Relaxed structures from a DFT study of a free-standing (01-12) film of 8 cation layers cut from α (corundum, R-3c) Al2O3; indexed on a 4.8 × 4.8 × 13.0 Å cell, with 3 H2O taken up on each face per 24 Å² cell

They can include metastable forms, forms that only their symmetry keeps from distorting, and reference structures, such as a clean host or a free molecule. Many lattices were held, and may come from another functional. Learned potentials proposed many of the starting structures, and made any amorphous part.

A film (16 Al, 12 H and 30 O atoms), relaxed in r2SCAN+rVV10:
58
Lattice="4.7496 0 0 0 5.1177 0 0 0 32.5" pbc="T T F"
H 2.682 1.926 7.024
O 3.173 2.672 7.379
H 4.67 2.248 7.917
H 1.788 4.271 7.918
H 1.086 1.18 8.42
H 2.952 2.675 8.36
O 0.659 2.106 8.568
O 1.614 4.919 8.609
H 4.559 5 9.31
O 4.005 0.324 9.985
O 3.155 2.917 9.998
Al 4.747 2.125 10.338
Al 2.349 4.596 10.255
O 1.46 0.994 10.988
O 0.926 3.566 11.015
Al 2.405 2.436 11.713
Al 0.013 4.989 11.782
O 4.045 1.648 12.099
O 3.115 4.233 12.115
O 1.669 2.512 13.431
O 0.754 5.075 13.455
Al 0.026 1.749 13.806
Al 2.401 4.302 13.802
O 3.321 0.631 14.516
O 3.855 3.188 14.513
Al 2.401 2.075 15.217
Al 0.024 4.633 15.222
O 0.754 1.306 15.575
O 1.672 3.861 15.574
O 3.129 2.162 16.923
O 4.047 4.717 16.922
Al 0.027 1.39 17.275
Al 2.4 3.949 17.279
O 1.48 0.275 17.981
O 0.946 2.835 17.984
Al 2.4 1.721 18.695
Al 0.025 4.274 18.691
O 4.047 0.948 19.042
O 3.131 3.511 19.065
O 1.686 1.79 20.382
O 0.756 4.375 20.398
Al 0.039 1.034 20.714
Al 2.396 3.587 20.784
O 3.876 2.457 21.482
O 3.342 5.03 21.509
Al 2.452 1.427 22.241
Al 0.054 3.898 22.159
O 0.797 0.582 22.512
O 1.647 3.106 22.499
H 0.243 1.024 23.186
O 3.189 1.105 23.886
O 4.143 3.917 23.929
H 1.85 3.347 24.137
H 3.717 4.844 24.077
H 3.017 1.753 24.577
H 0.132 3.775 24.58
O 1.628 3.349 25.119
H 2.121 4.093 25.476

A film (16 Al, 12 H and 30 O atoms), relaxed in r2SCAN+rVV10:
58
Lattice="4.7496 0 0 0 5.1177 0 0 0 32.9" pbc="T T F"
H 4.56 4.468 6.987
O 3.925 3.972 7.509
H 4.454 3.244 7.934
H 2.471 4.664 8.141
H 1.381 0.733 8.645
O 0.714 2.103 8.782
O 1.744 4.889 8.769
H 1.576 2.54 8.898
H 4.353 4.981 9.405
O 3.971 0.318 10.173
O 3.099 2.902 10.211
Al 4.706 2.113 10.466
Al 2.347 4.568 10.551
O 1.436 0.952 11.209
O 0.89 3.549 11.204
Al 2.38 2.391 11.911
Al 0.002 4.979 11.981
O 4.024 1.621 12.29
O 3.097 4.22 12.322
O 1.646 2.492 13.628
O 0.731 5.052 13.66
Al 0 1.729 14
Al 2.377 4.28 14.007
O 3.296 0.611 14.717
O 3.83 3.167 14.711
Al 2.376 2.053 15.418
Al 0 4.613 15.422
O 0.729 1.287 15.775
O 1.648 3.84 15.774
O 3.104 2.143 17.123
O 4.022 4.695 17.123
Al 0.002 1.369 17.475
Al 2.376 3.93 17.48
O 1.455 0.254 18.181
O 0.921 2.815 18.187
Al 2.375 1.703 18.891
Al 0.002 4.253 18.898
O 4.02 0.93 19.238
O 3.105 3.49 19.27
O 1.655 1.762 20.575
O 0.728 4.362 20.607
Al 0 1.003 20.916
Al 2.371 3.591 20.986
O 3.862 2.433 21.694
O 3.316 5.03 21.689
Al 2.404 1.414 22.346
Al 0.046 3.87 22.432
O 0.78 0.547 22.725
O 1.652 3.08 22.686
H 0.398 1.002 23.492
H 3.176 3.441 24.001
O 3.009 1.093 24.128
O 4.039 3.88 24.116
H 3.371 0.132 24.253
H 2.282 1.319 24.757
H 0.301 2.739 24.965
O 0.83 2.011 25.391
H 0.194 1.515 25.913

A film (16 Al, 12 H and 30 O atoms), relaxed in r2SCAN+rVV10:
58
Lattice="4.7496 0 0 0 5.1177 0 0 0 32.8" pbc="T T F"
H 2.575 1.906 7.006
O 3.211 1.411 7.529
H 2.681 0.685 7.957
H 4.661 2.106 8.17
H 1 3.292 8.676
O 0.637 2.331 8.8
O 1.669 4.662 8.812
H 0.807 5.101 8.926
H 2.773 2.422 9.439
O 4.031 0.344 10.243
O 3.158 2.878 10.205
Al 2.425 4.673 10.497
Al 0.033 2.01 10.583
O 1.491 0.992 11.236
O 0.944 3.512 11.24
Al 0 4.951 11.943
Al 2.378 2.422 12.014
O 3.106 4.181 12.323
O 4.033 1.662 12.354
O 1.649 2.494 13.692
O 0.734 5.052 13.66
Al 0.003 1.721 14.039
Al 2.38 4.289 14.033
O 3.299 0.61 14.745
O 3.833 3.169 14.748
Al 0.005 4.61 15.449
Al 2.38 2.057 15.456
O 0.732 1.282 15.805
O 1.651 3.846 15.808
O 3.108 2.143 17.157
O 4.027 4.697 17.153
Al 0.006 1.369 17.507
Al 2.38 3.931 17.513
O 1.46 0.256 18.213
O 0.926 2.814 18.22
Al 2.378 1.701 18.933
Al 0.006 4.256 18.922
O 4.026 0.929 19.273
O 3.111 3.492 19.298
O 1.667 1.763 20.624
O 0.741 4.365 20.625
Al 0.016 1.012 20.949
Al 2.386 3.581 21.015
O 3.871 2.439 21.705
O 3.335 5.019 21.746
Al 0.05 3.878 22.386
Al 2.425 1.424 22.472
O 1.662 3.119 22.705
O 0.784 0.54 22.801
H 0.168 0.942 23.457
O 3.246 1.34 24.108
O 4.2 3.647 24.165
H 3.829 2.701 24.303
H 1.948 3.794 24.297
H 2.953 0.638 24.702
H 0.21 3.789 24.788
O 1.738 4.133 25.218
H 2.205 3.522 25.794
